Relaxed structures from a DFT study of a free-standing 0.69 nm thick (110) film of Pt (Fm-3m); 5 atomic layers

They can include metastable forms, forms that only their symmetry keeps from distorting, and reference structures, such as a clean host or a free molecule. Many lattices were held, and may come from another functional.

A film (5 Pt atoms), relaxed in PBEsol:
5
Lattice="2.7698 0 0 0 3.9171 0 0 0 20.5" pbc="T T F"
Pt 0 0 7.621
Pt 1.385 1.959 8.78
Pt 0 0 10.25
Pt 1.385 1.959 11.72
Pt 0 0 12.879
